Relaxed surfaces of ErAsSe (Pnma)

Miller indices refer to the conventional cell with roughly a = 17.3 Å, b = 3.9 Å, c = 3.9 Å. A slab's termination, or an adsorbate's site, needn't be the most stable one. Unless it was free, the lattice is the bulk crystal's, which may come from another functional.

A (100) slab (4 As, 4 Er and 4 Se atoms), relaxed in r2SCAN:
12
Lattice="3.8609 0 0 0 3.8952 0 0 0 30.4399" pbc="T T F"
Se 0.965 1.003 7.542
Er 2.896 2.958 8.493
As 2.896 1.123 10.86
As 0.965 2.784 10.919
Er 0.965 0.93 13.31
Se 2.896 2.887 14.139
Se 0.965 0.939 16.301
Er 2.896 2.878 17.13
As 2.896 0.837 19.52
As 0.965 3.071 19.58
Er 0.965 1.01 21.947
Se 2.896 2.951 22.898

A (211) slab (16 As, 16 Er and 16 Se atoms), relaxed in r2SCAN:
48
Lattice="5.4844 0 0 -0.0485 18.1701 0 0 0 24.3538" pbc="T T F"
Se 2.79 2.622 7.669
Se 0.023 11.731 7.716
Er 0.05 1.982 7.975
Er 2.767 11.043 8.037
As 1.242 17.286 8.346
As 4.259 17.285 8.345
Se 0.044 4.762 8.428
As 1.261 8.287 8.358
As 4.287 8.282 8.356
Se 2.761 13.814 8.522
Er 2.785 5.463 8.804
Er 0.018 14.534 8.863
Er 2.794 1.087 10.245
Er 0.027 10.159 10.324
Se 0.051 1.887 10.625
As 1.537 7.468 10.677
As 4.018 7.468 10.678
Se 2.768 10.94 10.697
As 1.507 16.604 10.719
As 3.995 16.606 10.719
Se 2.788 3.955 11.144
Se 0.021 13.023 11.204
Er 0.044 4.806 11.337
Er 2.762 13.855 11.418
Er 0.053 0.177 12.935
Er 2.771 9.226 13.017
Se 2.794 1.009 13.15
Se 0.027 10.077 13.21
As 1.259 15.598 13.635
As 4.256 15.596 13.635
Se 0.047 3.092 13.656
As 1.278 6.564 13.677
As 4.282 6.564 13.676
Se 2.764 12.145 13.729
Er 2.788 3.873 14.029
Er 0.021 12.945 14.108
Er 0.03 8.568 15.55
Er 2.749 17.668 15.491
Se 0.054 0.218 15.831
Se 2.771 9.269 15.926
As 1.554 5.745 15.996
As 4.013 5.75 15.998
As 1.524 14.916 16.008
As 3.992 14.917 16.008
Er 0.048 2.989 16.317
Er 2.765 12.05 16.379
Se 2.792 2.301 16.638
Se 0.025 11.41 16.684
